Relaxed structures: Al0.5Ga0.5As/Al0.9375Ga0.0625As0.75P0.25 on Al0.5Ga0.5As(001)

Each layer is strained to the substrate's lattice, and an alloy is one quasirandom cell.

Bulk Al0.9375Ga0.0625As0.75P0.25, strained in its (001) plane (15 Al, 12 As, 1 Ga and 4 P atoms), relaxed in r2SCAN+rVV10:
32
Lattice="8.0016 0 0 0 8.0016 0 0 0 11.1347" pbc="T T T"
Al 4.003 0.003 0.675
Al 4.044 4 0.732
Al 7.957 4.006 0.741
Al 8 7.998 0.685
As 2.007 4.01 2.096
P 5.994 4.011 2.101
As 2.007 7.992 2.099
As 5.995 7.993 2.101
Al 2.003 2.009 3.488
Ga 5.998 2.049 3.46
Al 2.044 5.991 3.528
Al 5.959 5.952 3.494
As 4.006 2.021 4.89
As 7.997 2.024 4.886
P 4.009 5.976 4.884
As 7.994 5.977 4.88
Al 4.009 7.956 6.216
Al 4.002 4.042 6.296
Al 8 4.005 6.332
Al 7.994 7.997 6.252
P 2.008 4.008 7.639
P 5.993 4.008 7.639
As 2.009 7.996 7.645
As 5.993 7.995 7.646
Al 5.995 2.047 9
Al 2.007 2.053 9.01
Al 2 5.95 9.02
Al 6.001 5.956 9.011
As 4.007 2.024 10.425
As 7.995 2.024 10.426
As 4.009 5.979 10.428
As 7.994 5.98 10.428

A superlattice of the two layers (34 Al, 42 As, 14 Ga and 6 P atoms), relaxed in r2SCAN:
96
Lattice="8.0016 0 0 0 8.0016 0 0 0 33.6768" pbc="T T T"
Ga 4.003 4.047 0.696
Ga 7.999 4.007 0.727
Ga 4.015 7.96 0.687
Al 7.989 7.994 0.722
As 2.009 4.008 2.127
As 5.992 4.006 2.131
As 2.008 7.994 2.11
As 5.993 7.995 2.133
Al 2.012 1.998 3.525
Al 5.988 2.001 3.539
Al 2.002 6.004 3.538
Ga 5.997 5.998 3.55
As 0.002 1.998 4.938
As 3.997 1.997 4.958
As 0.004 6.003 4.957
As 3.996 6.005 4.962
Al 0 0.003 6.368
Al 4.001 0 6.379
Al 0.001 3.998 6.361
Ga 4.001 4.002 6.374
As 1.998 0.003 7.785
As 6.003 0.001 7.784
As 1.997 3.996 7.783
As 6.005 3.998 7.783
Al 2 2.001 9.202
Ga 6 2.001 9.206
Ga 2.001 5.998 9.197
Ga 6.001 5.999 9.2
As 0.003 1.998 10.616
As 3.998 1.999 10.618
As 0.001 6.003 10.615
As 3.999 6.002 10.616
Ga 3.999 -0.001 12.037
Ga -0.001 4.002 12.026
Ga 4.002 4.001 12.032
Al 0.004 8.001 12.031
As 6.007 0.003 13.441
As 1.999 3.999 13.448
As 6.004 3.996 13.444
As 1.996 0.001 13.462
Ga 6.001 6.002 14.849
Al 1.997 2.008 14.873
Al 6.005 1.997 14.862
Al 2.002 5.993 14.865
As 4.009 2.009 16.274
As 7.993 2.008 16.294
As 4.008 5.993 16.275
As 7.995 5.994 16.277
Al 4.006 0.002 17.673
Al 4.048 4 17.7
Al 7.954 4.01 17.716
Al 7.998 7.993 17.69
As 2.009 4.013 19.068
P 5.992 4.012 19.079
As 2.01 7.989 19.094
As 5.993 7.991 19.098
Ga 5.998 2.053 20.448
Al 2.004 2.013 20.469
Al 5.958 5.949 20.481
Al 2.045 5.986 20.514
As 4.004 2.023 21.874
As 8 2.026 21.87
P 4.009 5.973 21.871
As 7.995 5.975 21.864
Al 4.009 7.956 23.2
Al 7.995 7.997 23.234
Al -0.001 4.005 23.316
Al 4.002 4.041 23.282
P 2.008 4.008 24.623
P 5.994 4.007 24.623
As 2.009 7.996 24.627
As 5.993 7.995 24.628
Al 5.995 2.047 25.983
Al 2.006 2.054 25.992
Al 2 5.949 26.002
Al 6.001 5.955 25.993
As 4.007 2.026 27.406
As 7.995 2.026 27.408
As 4.008 5.977 27.409
As 7.994 5.977 27.409
Al 4.003 0.003 28.784
Al 7.999 7.997 28.794
Al 4.044 4 28.851
Al 7.958 4.007 28.862
As 2.008 4.011 30.222
P 5.993 4.012 30.222
As 2.007 7.992 30.204
As 5.994 7.993 30.204
Al 1.999 2 31.6
Ga 5.998 2.042 31.57
Al 2.047 6.002 31.644
Al 5.955 5.962 31.607
As 4.007 2.007 32.994
As 7.992 2.002 32.997
P 4.01 5.997 32.992
As 7.992 6 32.985
